Relaxed structures from a DFT study of BuNH2 adsorbed on hydroxylated α-Al2O3(0001), with 15.3 bridging OH per nm²

They can include metastable forms and reference structures, such as a clean host or a free molecule. Learned potentials proposed many of the starting structures, and made any amorphous part.

The free adsorbate (C4H11N), relaxed in r2SCAN+rVV10:
16
C4H11N
C 2.333 -0.072 0.212
C 0.935 -0.665 0.309
C -0.154 0.31 -0.122
C -1.558 -0.281 -0.025
N -2.655 0.599 -0.424
H 2.561 0.227 -0.814
H 2.426 0.817 0.841
H 3.097 -0.784 0.528
H 0.873 -1.568 -0.308
H 0.741 -0.987 1.338
H 0.03 0.632 -1.155
H -0.102 1.215 0.495
H -1.615 -1.184 -0.64
H -1.746 -0.602 1.004
H -2.644 1.441 0.141
H -2.522 0.903 -1.382

A slab (Al49C4H32NO84), relaxed in r2SCAN+rVV10 with the first 35 atoms held:
170
Lattice="12.5758 0 0 -6.2879 10.891 0 0 0 28" pbc="T T F"
Al 0.001 0 5
Al 8.085 1.556 5
Al 3.594 3.112 5
Al -0.897 4.668 5
Al 7.187 6.224 5
Al 2.696 7.78 5
Al -1.796 9.335 5
O 11.002 0.59 5.137
O 1.299 1.069 5.137
O 3.871 1.453 5.137
O 6.511 2.146 5.137
O 9.383 2.625 5.137
O -0.621 3.009 5.137
O 2.019 3.702 5.137
O 4.892 4.181 5.137
O 7.464 4.565 5.137
O -2.472 5.258 5.137
O 0.401 5.737 5.137
O 2.972 6.121 5.137
O 5.612 6.814 5.137
O -4.091 7.293 5.137
O -1.519 7.677 5.137
O 1.121 8.369 5.137
O 3.994 8.848 5.137
O 6.565 9.233 5.137
O -3.37 9.925 5.137
O -0.498 10.404 5.137
O 2.074 10.789 5.137
Al 5.391 1.038 6.002
Al 0.899 2.594 6.002
Al 8.984 4.149 6.002
Al 4.492 5.705 6.002
Al 0.001 7.261 6.002
Al -4.49 8.817 6.002
Al 3.594 10.373 6.002
Al 2.695 0.519 6.282
Al 10.78 2.074 6.281
Al 6.289 3.631 6.281
Al 1.797 5.187 6.281
Al -2.694 6.743 6.281
Al 5.39 8.299 6.282
Al 0.899 9.854 6.28
O 4.275 0.066 7.282
O 6.788 0.559 7.278
O 9.598 0.933 7.279
O -0.215 1.621 7.282
O 2.297 2.114 7.279
O 5.107 2.489 7.279
O 7.869 3.177 7.281
O 10.382 3.67 7.278
O 0.615 4.044 7.279
O 3.377 4.732 7.28
O 5.891 5.227 7.279
O 8.7 5.6 7.279
O -1.115 6.289 7.28
O 1.399 6.783 7.277
O 4.209 7.155 7.278
O 6.97 7.845 7.282
O -3.093 8.338 7.279
O -0.284 8.713 7.278
O 2.477 9.401 7.277
O 4.993 9.895 7.278
O -4.776 10.268 7.282
Al -0.896 4.666 8.15
Al 8.087 1.554 8.15
Al 3.594 3.11 8.15
Al 7.188 6.222 8.151
Al 2.697 7.779 8.15
Al -1.796 9.334 8.151
Al -6.288 10.889 8.156
Al 5.387 1.038 8.611
Al 0.896 2.591 8.612
Al 8.982 4.149 8.61
Al 4.489 5.708 8.611
Al -0.002 7.262 8.609
Al -4.497 8.818 8.614
Al 3.591 10.373 8.611
O 8.359 0.121 9.462
O 11.187 0.479 9.467
O 1.112 0.963 9.47
O 3.869 1.678 9.465
O 6.694 2.034 9.468
O 9.197 2.52 9.467
O -0.622 3.231 9.465
O 2.202 3.588 9.469
O 4.707 4.078 9.466
O 7.464 4.788 9.464
O -2.287 5.144 9.467
O 0.212 5.63 9.463
O 2.969 6.341 9.458
O 5.797 6.698 9.474
O 8.3 7.187 9.466
O -1.52 7.9 9.463
O 1.303 8.256 9.465
O 3.803 8.742 9.455
O 6.561 9.452 9.47
O -3.187 9.813 9.47
O -0.685 10.3 9.467
Al 2.695 0.519 10.389
Al 10.781 2.07 10.387
Al 6.29 3.63 10.382
Al 1.795 5.186 10.38
Al -2.69 6.741 10.383
Al 5.38 8.292 10.398
Al 0.9 9.851 10.384
Al 12.552 0.012 10.732
Al 8.061 1.574 10.721
Al 3.573 3.134 10.721
Al -0.92 4.685 10.72
Al 7.17 6.245 10.72
Al 2.676 7.798 10.72
Al -1.819 9.356 10.723
O 6.937 0.443 11.611
H 4.826 0.599 11.65
O 9.602 1.102 11.57
O -0.423 1.538 11.633
O 2.451 2.003 11.615
O 5.115 2.66 11.569
O 7.665 3.098 11.628
O -2.042 3.554 11.613
H 8.425 3.705 11.642
O 0.62 4.213 11.574
O 3.177 4.662 11.618
O 6.058 5.11 11.628
H 3.918 5.294 11.62
O 8.713 5.763 11.565
O -1.317 6.209 11.628
O 1.544 6.663 11.601
H -0.562 6.823 11.641
O 4.207 7.34 11.572
O 6.776 7.763 11.634
O -2.938 8.22 11.614
H 7.519 8.391 11.642
O -0.278 8.877 11.569
O 2.267 9.321 11.624
O 5.122 9.781 11.591
H 3.027 9.928 11.645
O -4.765 10.434 11.571
O -2.218 10.878 11.63
H 0.331 2.152 11.656
H 7.343 0.151 12.431
H 2.855 1.71 12.435
H -1.635 3.265 12.433
H 6.504 4.781 12.413
H 1.951 6.374 12.421
H -2.525 7.927 12.43
H 9.765 1.369 12.474
H 5.28 2.926 12.473
H 0.762 4.507 12.474
H 8.896 6.019 12.468
H 4.364 7.656 12.479
H -0.107 9.143 12.472
H 5.358 9.497 12.478
H -4.603 10.69 12.478
H 4.543 5.742 13.712
H 6.035 7.48 13.766
H 2.4 4.761 14.046
H 2.589 7.304 14.06
H 0.299 6.152 14.154
N 5.14 7.658 14.214
C 4.458 6.409 14.574
C 2.174 5.366 14.934
C 2.982 6.657 14.854
C 0.672 5.612 15.03
H 5.29 8.243 15.027
H 0.115 4.675 15.104
H 4.92 5.895 15.43
H 2.509 4.775 15.794
H 2.864 7.23 15.783
H 0.427 6.212 15.911

A slab (Al49C4H32NO84), relaxed in r2SCAN+rVV10 with the first 35 atoms held:
170
Lattice="12.5758 0 0 -6.2879 10.891 0 0 0 28" pbc="T T F"
Al 0.001 0 5
Al 8.085 1.556 5
Al 3.594 3.112 5
Al -0.897 4.668 5
Al 7.187 6.224 5
Al 2.696 7.78 5
Al -1.796 9.335 5
O 11.002 0.59 5.137
O 1.299 1.069 5.137
O 3.871 1.453 5.137
O 6.511 2.146 5.137
O 9.383 2.625 5.137
O -0.621 3.009 5.137
O 2.019 3.702 5.137
O 4.892 4.181 5.137
O 7.464 4.565 5.137
O -2.472 5.258 5.137
O 0.401 5.737 5.137
O 2.972 6.121 5.137
O 5.612 6.814 5.137
O -4.091 7.293 5.137
O -1.519 7.677 5.137
O 1.121 8.369 5.137
O 3.994 8.848 5.137
O 6.565 9.233 5.137
O -3.37 9.925 5.137
O -0.498 10.404 5.137
O 2.074 10.789 5.137
Al 5.391 1.038 6.002
Al 0.899 2.594 6.002
Al 8.984 4.149 6.002
Al 4.492 5.705 6.002
Al 0.001 7.261 6.002
Al -4.49 8.817 6.002
Al 3.594 10.373 6.002
Al 2.695 0.52 6.281
Al 10.78 2.075 6.28
Al 6.288 3.631 6.281
Al 1.798 5.186 6.281
Al -2.694 6.742 6.281
Al 5.391 8.299 6.281
Al 0.899 9.854 6.28
O 4.274 0.065 7.281
O 6.789 0.559 7.278
O 9.597 0.933 7.279
O -0.217 1.622 7.279
O 2.298 2.115 7.277
O 5.106 2.488 7.279
O 7.868 3.177 7.281
O 10.382 3.671 7.278
O 0.615 4.045 7.278
O 3.377 4.734 7.279
O 5.891 5.228 7.278
O 8.7 5.601 7.279
O -1.114 6.288 7.281
O 1.399 6.782 7.279
O 4.209 7.157 7.28
O 6.97 7.845 7.282
O -3.092 8.338 7.279
O -0.283 8.712 7.279
O 2.479 9.4 7.281
O 4.993 9.894 7.279
O -4.774 10.267 7.279
Al 0.003 0 8.15
Al 8.085 1.554 8.151
Al 3.594 3.112 8.153
Al -0.896 4.665 8.15
Al 7.188 6.222 8.151
Al 2.697 7.778 8.151
Al -1.796 9.334 8.15
Al 5.385 1.038 8.612
Al 0.898 2.592 8.612
Al 8.98 4.15 8.611
Al 4.489 5.705 8.611
Al -0.001 7.261 8.61
Al -4.493 8.819 8.613
Al 3.591 10.373 8.611
O 8.361 0.121 9.464
O 11.184 0.477 9.467
O 1.109 0.96 9.459
O 3.867 1.674 9.465
O 6.695 2.032 9.468
O 9.196 2.521 9.467
O -0.622 3.233 9.463
O 2.204 3.593 9.462
O 4.704 4.077 9.464
O 7.462 4.789 9.463
O -2.289 5.145 9.469
O 0.214 5.633 9.466
O 2.972 6.345 9.465
O 5.796 6.702 9.47
O 8.298 7.188 9.467
O -1.521 7.899 9.463
O 1.306 8.257 9.467
O 3.808 8.744 9.467
O 6.566 9.454 9.469
O -3.191 9.812 9.477
O -0.682 10.298 9.463
Al 2.692 0.52 10.404
Al 10.781 2.073 10.385
Al 6.287 3.63 10.382
Al 1.799 5.183 10.384
Al -2.694 6.74 10.384
Al 5.391 8.297 10.389
Al 0.901 9.853 10.382
Al 12.553 0.019 10.718
Al 8.062 1.578 10.723
Al 3.565 3.119 10.728
Al -0.92 4.687 10.722
Al 7.165 6.245 10.723
Al 2.673 7.798 10.722
Al -1.815 9.351 10.717
O 6.943 0.441 11.618
H 4.821 0.607 11.633
O 9.604 1.1 11.569
O -0.421 1.544 11.624
O 2.434 1.999 11.588
H 0.339 2.153 11.632
O 5.119 2.657 11.558
O 7.662 3.099 11.63
O -2.042 3.554 11.612
O 0.622 4.214 11.568
O 3.174 4.652 11.628
O 6.04 5.111 11.609
H 3.929 5.265 11.636
O 8.706 5.767 11.569
O -1.319 6.21 11.629
O 1.551 6.665 11.612
H -0.563 6.821 11.645
O 4.213 7.324 11.575
O 6.764 7.764 11.634
O -2.935 8.22 11.619
O -0.272 8.874 11.564
O 2.274 9.321 11.629
O 5.141 9.778 11.612
H 3.029 9.933 11.648
O -4.781 10.454 11.604
O -2.206 10.867 11.622
H 8.415 3.713 11.651
H 7.514 8.382 11.668
H 7.365 0.142 12.427
H -1.634 3.262 12.431
H 6.438 4.827 12.435
H 1.955 6.375 12.433
H -2.513 7.909 12.423
H 5.555 9.495 12.431
H 9.771 1.368 12.472
H 2.634 1.743 12.507
H 5.273 2.948 12.456
H 0.787 4.474 12.474
H 8.87 6.032 12.473
H 4.371 7.615 12.473
H -0.098 9.138 12.467
H -4.673 10.866 12.464
H 4.989 1.335 13.814
H 3.58 3.412 13.83
H -3.037 10.832 13.819
H 4.757 5.61 13.995
N 3.02 0.846 14.219
H 6.1 3.496 14.261
C 4.261 1.53 14.607
C 4.049 3.03 14.745
H 2.419 0.706 15.022
C 5.346 3.79 15.006
C 5.147 5.301 14.969
H 6.082 5.838 15.141
H 4.694 1.129 15.536
H 3.339 3.231 15.557
H 4.434 5.618 15.733
H 5.766 3.488 15.972

A slab (Al49C4H32NO84), relaxed in r2SCAN+rVV10 with the first 35 atoms held:
170
Lattice="12.5758 0 0 -6.2879 10.891 0 0 0 28" pbc="T T F"
Al 0.001 0 5
Al 8.085 1.556 5
Al 3.594 3.112 5
Al -0.897 4.668 5
Al 7.187 6.224 5
Al 2.696 7.78 5
Al -1.796 9.335 5
O 11.002 0.59 5.137
O 1.299 1.069 5.137
O 3.871 1.453 5.137
O 6.511 2.146 5.137
O 9.383 2.625 5.137
O -0.621 3.009 5.137
O 2.019 3.702 5.137
O 4.892 4.181 5.137
O 7.464 4.565 5.137
O -2.472 5.258 5.137
O 0.401 5.737 5.137
O 2.972 6.121 5.137
O 5.612 6.814 5.137
O -4.091 7.293 5.137
O -1.519 7.677 5.137
O 1.121 8.369 5.137
O 3.994 8.848 5.137
O 6.565 9.233 5.137
O -3.37 9.925 5.137
O -0.498 10.404 5.137
O 2.074 10.789 5.137
Al 5.391 1.038 6.002
Al 0.899 2.594 6.002
Al 8.984 4.149 6.002
Al 4.492 5.705 6.002
Al 0.001 7.261 6.002
Al -4.49 8.817 6.002
Al 3.594 10.373 6.002
Al 2.696 0.519 6.281
Al 10.78 2.075 6.281
Al 6.289 3.631 6.281
Al 1.797 5.187 6.281
Al -2.694 6.743 6.281
Al 5.391 8.298 6.28
Al 0.898 9.854 6.281
O 4.276 0.066 7.282
O 6.789 0.559 7.279
O 9.598 0.933 7.28
O -0.216 1.621 7.281
O 2.298 2.115 7.278
O 5.107 2.489 7.279
O 7.869 3.176 7.28
O 10.382 3.671 7.279
O 0.615 4.045 7.279
O 3.377 4.733 7.28
O 5.89 5.227 7.277
O 8.7 5.599 7.278
O -1.115 6.289 7.282
O 1.398 6.783 7.279
O 4.207 7.157 7.278
O 6.969 7.846 7.277
O -3.092 8.339 7.277
O -0.284 8.712 7.281
O 2.478 9.401 7.281
O 4.991 9.895 7.279
O -4.775 10.269 7.279
Al 7.188 6.224 8.149
Al 8.086 1.555 8.15
Al 3.596 3.11 8.15
Al -0.897 4.667 8.151
Al 2.695 7.778 8.151
Al -1.797 9.334 8.156
Al -6.286 10.889 8.15
Al 5.387 1.036 8.612
Al 0.897 2.594 8.611
Al 8.98 4.152 8.611
Al 4.49 5.707 8.61
Al -0.005 7.263 8.613
Al -4.493 8.818 8.611
Al 3.59 10.373 8.611
O 8.361 0.122 9.465
O 11.185 0.479 9.469
O 1.112 0.965 9.467
O 3.87 1.676 9.466
O 6.693 2.033 9.47
O 9.198 2.522 9.467
O -0.621 3.233 9.464
O 2.204 3.589 9.467
O 4.704 4.075 9.463
O 7.46 4.786 9.459
O -2.288 5.143 9.474
O 0.216 5.632 9.466
O 2.971 6.345 9.463
O 5.794 6.701 9.465
O 8.294 7.187 9.454
O -1.524 7.897 9.47
O 1.304 8.257 9.47
O 3.806 8.744 9.467
O 6.563 9.457 9.462
O -3.186 9.815 9.467
O -0.685 10.299 9.47
Al 2.697 0.515 10.387
Al 10.781 2.075 10.382
Al 6.287 3.631 10.382
Al 1.801 5.186 10.383
Al -2.704 6.737 10.396
Al 5.392 8.296 10.384
Al 0.899 9.854 10.389
Al 12.553 0.019 10.721
Al 8.064 1.579 10.722
Al 3.572 3.13 10.721
Al -0.915 4.689 10.721
Al 7.168 6.243 10.719
Al 2.673 7.801 10.723
Al -1.82 9.348 10.732
O 6.942 0.447 11.615
O 9.606 1.105 11.569
O -0.42 1.543 11.628
O 2.449 1.999 11.613
H 0.339 2.151 11.643
O 5.112 2.659 11.575
O 7.668 3.106 11.622
O -2.029 3.555 11.627
H 8.411 3.735 11.627
O 0.628 4.208 11.565
O 3.174 4.654 11.627
O 6.037 5.109 11.602
H 3.928 5.269 11.641
O 8.699 5.788 11.573
O -1.308 6.208 11.632
O 1.553 6.665 11.614
H -0.566 6.836 11.64
O 4.214 7.322 11.569
O 6.759 7.766 11.623
O -2.964 8.226 11.588
H 7.519 8.373 11.643
O -0.274 8.878 11.571
O 2.273 9.322 11.63
O 5.141 9.778 11.611
O -4.771 10.438 11.57
O -2.22 10.874 11.634
H 4.822 0.597 11.656
H 3.029 9.935 11.65
H 7.344 0.155 12.436
H 2.856 1.71 12.433
H -1.585 3.229 12.415
H 6.446 4.819 12.421
H 1.965 6.373 12.43
H 5.547 9.487 12.431
H 9.77 1.372 12.473
H 5.254 2.954 12.475
H 0.809 4.465 12.468
H 8.854 6.126 12.472
H 4.383 7.589 12.472
H -2.744 7.945 12.48
H -0.113 9.134 12.478
H -4.608 10.706 12.474
H 9.036 4.279 13.745
H -2.038 6.007 13.772
H 7.085 5.861 14.03
H 6.879 3.32 14.08
H 4.788 4.734 14.144
N -2.935 6.203 14.209
C 8.944 4.968 14.589
C 7.467 5.233 14.846
C 6.651 3.949 14.951
C 5.15 4.207 15.032
H -2.786 6.802 15.012
H 4.586 3.275 15.117
H 9.392 4.47 15.462
H 6.977 3.377 15.827
H 7.343 5.831 15.758
H 4.903 4.821 15.902

A slab (Al49C4H32NO84), relaxed in r2SCAN+rVV10 with the first 35 atoms held:
170
Lattice="12.5758 0 0 -6.2879 10.891 0 0 0 28" pbc="T T F"
Al 0.001 0 5
Al 8.085 1.556 5
Al 3.594 3.112 5
Al -0.897 4.668 5
Al 7.187 6.224 5
Al 2.696 7.78 5
Al -1.796 9.335 5
O 11.002 0.59 5.137
O 1.299 1.069 5.137
O 3.871 1.453 5.137
O 6.511 2.146 5.137
O 9.383 2.625 5.137
O -0.621 3.009 5.137
O 2.019 3.702 5.137
O 4.892 4.181 5.137
O 7.464 4.565 5.137
O -2.472 5.258 5.137
O 0.401 5.737 5.137
O 2.972 6.121 5.137
O 5.612 6.814 5.137
O -4.091 7.293 5.137
O -1.519 7.677 5.137
O 1.121 8.369 5.137
O 3.994 8.848 5.137
O 6.565 9.233 5.137
O -3.37 9.925 5.137
O -0.498 10.404 5.137
O 2.074 10.789 5.137
Al 5.391 1.038 6.002
Al 0.899 2.594 6.002
Al 8.984 4.149 6.002
Al 4.492 5.705 6.002
Al 0.001 7.261 6.002
Al -4.49 8.817 6.002
Al 3.594 10.373 6.002
Al 2.696 0.519 6.281
Al 10.779 2.075 6.282
Al 6.289 3.631 6.281
Al 1.797 5.186 6.281
Al -2.694 6.742 6.281
Al 5.391 8.299 6.28
Al 0.899 9.855 6.281
O 4.276 0.065 7.281
O 6.789 0.559 7.279
O 9.597 0.932 7.279
O -0.217 1.621 7.281
O 2.297 2.115 7.278
O 5.106 2.489 7.279
O 7.867 3.178 7.279
O 10.382 3.671 7.278
O 0.614 4.045 7.28
O 3.377 4.732 7.281
O 5.89 5.227 7.278
O 8.7 5.601 7.278
O -1.114 6.289 7.281
O 1.399 6.782 7.279
O 4.208 7.156 7.279
O 6.971 7.845 7.28
O -3.092 8.338 7.279
O -0.283 8.712 7.279
O 2.478 9.4 7.28
O 4.992 9.894 7.278
O -4.774 10.268 7.278
Al 7.189 6.222 8.15
Al 2.696 7.778 8.148
Al 8.086 1.556 8.154
Al 3.594 3.11 8.151
Al -0.898 4.666 8.155
Al -1.794 9.334 8.15
Al -6.287 10.889 8.15
Al 5.389 1.039 8.611
Al 0.893 2.595 8.613
Al 8.981 4.149 8.612
Al 4.489 5.705 8.61
Al -0.003 7.26 8.612
Al -4.492 8.818 8.61
Al 3.59 10.375 8.611
O 8.361 0.119 9.465
O 11.185 0.475 9.47
O 1.114 0.964 9.464
O 3.869 1.677 9.463
O 6.694 2.032 9.469
O 9.193 2.516 9.458
O -0.625 3.232 9.467
O 2.202 3.588 9.47
O 4.705 4.076 9.466
O 7.462 4.79 9.463
O -2.288 5.148 9.466
O 0.213 5.632 9.47
O 2.97 6.343 9.463
O 5.796 6.702 9.467
O 8.298 7.189 9.467
O -1.52 7.9 9.466
O 1.304 8.255 9.469
O 3.807 8.743 9.463
O 6.565 9.456 9.462
O -3.186 9.812 9.468
O -0.684 10.3 9.466
Al 2.697 0.517 10.384
Al 10.772 2.069 10.397
Al 6.291 3.627 10.384
Al 1.796 5.184 10.385
Al -2.693 6.739 10.386
Al 5.391 8.298 10.379
Al 0.899 9.855 10.385
Al 12.556 0.024 10.72
Al 8.071 1.576 10.73
Al 3.571 3.132 10.722
Al -0.923 4.68 10.73
Al 7.162 6.244 10.721
Al 2.674 7.797 10.717
Al -1.817 9.354 10.721
O 6.938 0.444 11.612
H 4.825 0.6 11.646
O 9.603 1.117 11.587
O -0.416 1.544 11.624
O 2.451 1.997 11.614
H 0.328 2.17 11.642
O 5.112 2.655 11.568
O 7.658 3.102 11.626
O 10.505 3.561 11.58
H 8.418 3.709 11.641
O 0.622 4.21 11.572
O 3.171 4.654 11.63
O 6.038 5.112 11.611
H 3.927 5.266 11.647
O 8.702 5.774 11.573
O -1.321 6.205 11.634
O 1.555 6.666 11.617
O 4.215 7.323 11.563
O 6.763 7.767 11.63
O -2.939 8.222 11.614
H 7.519 8.38 11.646
O -0.275 8.88 11.573
O 2.279 9.326 11.618
O 5.148 9.776 11.611
H 3.029 9.947 11.619
O -4.767 10.433 11.568
O -2.217 10.876 11.629
H -0.567 6.819 11.654
H 7.34 0.172 12.44
H 2.865 1.703 12.429
H 6.448 4.817 12.428
H 1.974 6.364 12.427
H -2.53 7.932 12.432
H 5.572 9.453 12.409
H 9.776 1.418 12.495
H 5.284 2.919 12.471
H -1.851 3.252 12.461
H 0.784 4.484 12.473
H 8.859 6.056 12.473
H 4.378 7.573 12.472
H -0.12 9.167 12.473
H -4.596 10.701 12.47
H 2.992 10.45 13.74
H 11.647 0.243 13.904
H 2.303 8.097 13.901
H 4.733 8.718 14.268
N 10.456 1.867 14.353
H -1.339 2.514 14.394
C 10.937 0.518 14.688
C 3.5 10.42 14.708
C 2.789 8.001 14.876
H 9.784 2.182 15.046
H 3.125 6.969 15
C 3.945 8.989 14.982
H 2.765 10.722 15.467
H 2.037 8.2 15.643
H 11.469 0.487 15.651
H 4.411 8.923 15.972

The free adsorbate (C4H11N), relaxed in r2SCAN+rVV10:
16
C4H11N
C -2.272 -0.634 0.338
C -0.786 -0.893 0.133
C 0.012 0.389 -0.065
C 1.493 0.14 -0.289
N 2.202 1.405 -0.489
H -2.441 -0.004 1.213
H -2.701 -0.12 -0.525
H -2.826 -1.563 0.483
H -0.386 -1.441 0.993
H -0.642 -1.544 -0.737
H -0.117 1.035 0.813
H -0.384 0.949 -0.918
H 1.886 -0.46 0.548
H 1.625 -0.461 -1.194
H 2.151 1.964 0.355
H 3.186 1.237 -0.659
